Relaxed crystal structures

SrRh2Bi2 (P21/m), relaxed in r2SCAN:
{"group": "P2_1/m", "cell": {"a": 4.863, "b": 4.756, "c": 10.468, "beta": 92.34}, "sites": [["Sr", "2e", 0.2378, 0.25, 0.2436], ["Rh", "2e", 0.2644, 0.25, 0.6254], ["Rh", "2e", 0.8109, 0.25, 0.004], ["Bi", "2e", 0.2899, 0.25, 0.8824], ["Bi", "2e", 0.7528, 0.25, 0.5027]]}

Li2ZrBi2 (P-3m1), relaxed in r2SCAN:
{"group": "P-3m1", "cell": {"a": 4.371, "c": 7.446}, "sites": [["Zr", "1a", 0, 0, 0], ["Li", "2d", "1/3", "2/3", 0.6236], ["Bi", "2d", "1/3", "2/3", 0.228]]}

Bi2SeS2 (R3m), relaxed in r2SCAN:
{"group": "R3m", "cell": {"a": 4.074, "c": 29.464}, "sites": [["S", "3a", 0, 0, 0], ["Bi", "3a", 0, 0, 0.3966], ["Bi", "3a", 0, 0, 0.6042], ["Se", "3a", 0, 0, 0.7838], ["S", "3a", 0, 0, 0.2231]]}

Bi2SeS2 (Pnma), relaxed in r2SCAN:
{"group": "Pnma", "cell": {"a": 12.165, "b": 4.043, "c": 11.354}, "sites": [["Bi", "4c", 0.5234, 0.25, 0.178], ["Bi", "4c", 0.6475, 0.75, 0.4678], ["Se", "4c", 0.628, 0.75, 0.0536], ["S", "4c", 0.7022, 0.25, 0.3145], ["S", "4c", 0.4538, 0.75, 0.3727]]}

Bi2Se2S (Pnma), relaxed in r2SCAN:
{"group": "Pnma", "cell": {"a": 12.3, "b": 4.087, "c": 11.471}, "sites": [["Bi", "4c", 0.5212, 0.25, 0.1758], ["Bi", "4c", 0.6458, 0.75, 0.4714], ["Se", "4c", 0.6242, 0.75, 0.0538], ["Se", "4c", 0.7107, 0.25, 0.3116], ["S", "4c", 0.4569, 0.75, 0.3726]]}

Bi2TeS2 (Pnma), relaxed in r2SCAN:
{"group": "Pnma", "cell": {"a": 13.36, "b": 4.124, "c": 11.567}, "sites": [["Bi", "4c", 0.5296, 0.25, 0.1824], ["Bi", "4c", 0.6317, 0.75, 0.4704], ["Te", "4c", 0.6351, 0.75, 0.0466], ["S", "4c", 0.686, 0.25, 0.3252], ["S", "4c", 0.4582, 0.75, 0.3735]]}

Bi2TeS2 (Pnma), relaxed in r2SCAN:
{"group": "Pnma", "cell": {"a": 12.431, "b": 4.149, "c": 11.409}, "sites": [["Bi", "4c", 0.5153, 0.25, 0.1647], ["Bi", "4c", 0.6448, 0.75, 0.4765], ["S", "4c", 0.6087, 0.75, 0.0551], ["Te", "4c", 0.7248, 0.25, 0.3035], ["S", "4c", 0.4619, 0.75, 0.3706]]}

Bi2Se2S (P-3m1), relaxed in r2SCAN:
{"group": "P-3m1", "cell": {"a": 4.113, "c": 10.096}, "sites": [["S", "1a", 0, 0, 0], ["Bi", "2d", "1/3", "2/3", 0.1815], ["Se", "2d", "1/3", "2/3", 0.6628]]}

Bi2Se2S (Pnma), relaxed in r2SCAN:
{"group": "Pnma", "cell": {"a": 11.957, "b": 4.1, "c": 11.457}, "sites": [["Bi", "4c", 0.5193, 0.25, 0.1648], ["Bi", "4c", 0.6558, 0.75, 0.4615], ["S", "4c", 0.6179, 0.75, 0.053], ["Se", "4c", 0.7182, 0.25, 0.301], ["Se", "4c", 0.4483, 0.75, 0.3661]]}
